Relaxed structures: Pm-3m TmTl(110) on P-4m2 CdZnTe2(100) [zincblende (110)]

3 cells of TmTl(110) on 2 of CdZnTe2(100), with [1-11] along [001]; the film is strained by −0.6% and −2.4% in the plane and +1.8% along its normal. The learned potential PET-MAD placed the film on the substrate, for up to three pairs of terminations. DFT then relaxed up to 6 Å on each side of the interface, with the rest of the substrate held and the rest of the film rigid, and the same atoms of each slab alone.

The interface (10 Cd, 20 Te, 15 Tl, 15 Tm and 10 Zn atoms), relaxed in r2SCAN+rVV10:
70
Lattice="0 6.3806 0 -8.861 0 0 0 0 48" pbc="T T F"
Te -4.432 1.645 7.032
Te -0.002 1.645 7.032
Zn -6.649 2.778 7.821
Zn -2.219 2.778 7.821
Cd -8.86 0.088 9.376
Cd -4.429 0.088 9.376
Te -6.646 4.718 9.546
Te -2.216 4.718 9.546
Te -4.431 1.727 11.701
Te 0 1.727 11.701
Zn -6.646 3.19 11.701
Zn -2.215 3.19 11.701
Cd -4.431 0 13.916
Cd 0 0 13.916
Te -6.646 4.653 13.916
Te -2.215 4.653 13.916
Te -4.431 1.727 16.132
Te 0 1.727 16.132
Zn -6.646 3.19 16.132
Zn -2.215 3.19 16.132
Cd -4.431 0 18.347
Cd 0 0 18.347
Te -6.646 4.653 18.347
Te -2.215 4.653 18.347
Te -4.431 1.727 20.562
Te 0 1.727 20.562
Zn -6.646 3.19 20.562
Zn -2.215 3.19 20.562
Te -6.63 4.697 22.743
Cd -4.397 0.03 22.8
Te -2.232 4.631 22.793
Cd -0.034 6.349 22.762
Te -0.022 1.739 24.947
Zn -6.664 3.147 24.866
Te -4.427 1.717 25.041
Zn -2.238 3.23 25.059
Te -6.63 4.352 27.216
Te -2.018 4.883 27.219
Cd -8.615 0.394 27.351
Cd -4.609 0.271 27.492
Tm -5.68 2.499 29.596
Tm -8.654 4.413 29.591
Tm -2.622 0.031 29.858
Tl -8.543 1.279 30.032
Tl -2.716 3.083 29.986
Tl -5.641 5.682 30.168
Tl -4.223 1.184 32.475
Tm -7.182 0.071 32.633
Tm -1.211 2.136 32.636
Tl -7.117 3.306 32.55
Tm -4.187 4.324 32.578
Tl -1.228 5.288 32.577
Tm -2.733 0.015 35.257
Tl -8.641 1.078 35.257
Tm -5.687 2.142 35.257
Tl -2.733 3.205 35.257
Tm -8.641 4.269 35.257
Tl -5.687 5.332 35.257
Tm -7.162 0.022 37.978
Tl -4.206 1.09 38.008
Tm -1.254 2.149 37.978
Tl -7.16 3.216 38.008
Tm -4.208 4.276 37.978
Tl -1.252 5.343 38.008
Tm -2.733 0.024 40.756
Tm -5.686 2.151 40.756
Tm -8.64 4.277 40.756
Tl -8.639 1.085 40.854
Tl -2.732 3.212 40.854
Tl -5.686 5.338 40.854

The strained slab of Pm-3m TmTl(110) alone (15 Tl and 15 Tm atoms), relaxed in r2SCAN+rVV10:
30
Lattice="0 6.3806 0 -8.861 0 0 0 0 25.6" pbc="T T F"
Tl -8.593 1.111 7.279
Tl -2.685 3.235 7.29
Tl -5.642 5.371 7.286
Tm -2.691 0.037 7.486
Tm -5.646 2.17 7.485
Tm -8.598 4.293 7.487
Tl -4.213 1.04 10.147
Tm -1.258 2.101 10.124
Tl -7.166 3.168 10.148
Tm -4.212 4.23 10.125
Tl -1.257 5.294 10.148
Tm -7.166 6.359 10.123
Tl -8.69 0.976 12.802
Tm -5.737 2.04 12.802
Tl -2.783 3.103 12.802
Tm -8.69 4.167 12.802
Tl -5.737 5.23 12.802
Tm -2.783 6.294 12.802
Tm -1.304 2.047 15.523
Tm -4.257 4.173 15.523
Tm -7.211 6.3 15.523
Tl -4.255 0.988 15.553
Tl -7.209 3.115 15.553
Tl -1.301 5.241 15.553
Tm -5.736 2.049 18.301
Tm -8.689 4.175 18.301
Tm -2.782 6.302 18.301
Tl -8.689 0.983 18.399
Tl -2.781 3.11 18.399
Tl -5.735 5.237 18.399

The interface (10 Cd, 20 Te, 15 Tl, 15 Tm and 10 Zn atoms), relaxed in r2SCAN+rVV10:
70
Lattice="0 6.3806 0 -8.861 0 0 0 0 48" pbc="T T F"
Te -6.65 4.465 7.154
Te -2.219 4.465 7.154
Cd -4.434 5.92 7.872
Cd -0.004 5.92 7.872
Te -4.434 1.747 9.518
Te -0.003 1.747 9.518
Zn -6.648 3.23 9.459
Zn -2.218 3.23 9.459
Cd -4.431 0 11.723
Cd 0 0 11.723
Te -6.646 4.653 11.723
Te -2.215 4.653 11.723
Te -4.431 1.727 13.938
Te 0 1.727 13.938
Zn -6.646 3.19 13.938
Zn -2.215 3.19 13.938
Cd -4.431 0 16.153
Cd 0 0 16.153
Te -6.646 4.653 16.153
Te -2.215 4.653 16.153
Te -4.431 1.727 18.368
Te 0 1.727 18.368
Zn -6.646 3.19 18.368
Zn -2.215 3.19 18.368
Cd -4.431 0 20.584
Cd 0 0 20.584
Te -6.646 4.653 20.584
Te -2.215 4.653 20.584
Te -4.407 1.768 22.771
Zn -6.669 3.162 22.787
Zn -2.16 3.194 22.795
Te -8.853 1.673 22.854
Cd -4.409 6.314 24.856
Te -2.2 4.608 25.038
Te -6.638 4.672 24.973
Cd -0.03 6.377 25.143
Te -4.345 1.43 27.244
Te -8.633 1.93 27.269
Zn -6.407 3.533 27.32
Zn -2.361 3.541 27.524
Tm -3.414 5.806 29.435
Tm -6.384 1.507 29.588
Tl -6.319 4.737 29.746
Tl -0.494 0.182 29.841
Tm -0.407 3.55 29.764
Tl -3.352 2.665 30.121
Tl -4.785 0.489 32.411
Tl -1.863 4.68 32.396
Tm -7.725 5.738 32.445
Tm -1.827 1.421 32.48
Tl -7.756 2.521 32.467
Tm -4.846 3.688 32.491
Tl -0.375 0.409 35.131
Tm -6.282 1.473 35.131
Tl -3.329 2.536 35.131
Tm -0.375 3.599 35.131
Tl -6.282 4.663 35.131
Tm -3.329 5.726 35.131
Tl -4.801 0.42 37.882
Tm -1.849 1.479 37.852
Tl -7.755 2.547 37.882
Tm -4.803 3.606 37.852
Tl -1.847 4.674 37.882
Tm -7.757 5.733 37.852
Tm -6.281 1.481 40.63
Tm -0.374 3.608 40.63
Tm -3.328 5.735 40.63
Tl -0.373 0.416 40.728
Tl -3.327 2.542 40.728
Tl -6.281 4.669 40.728
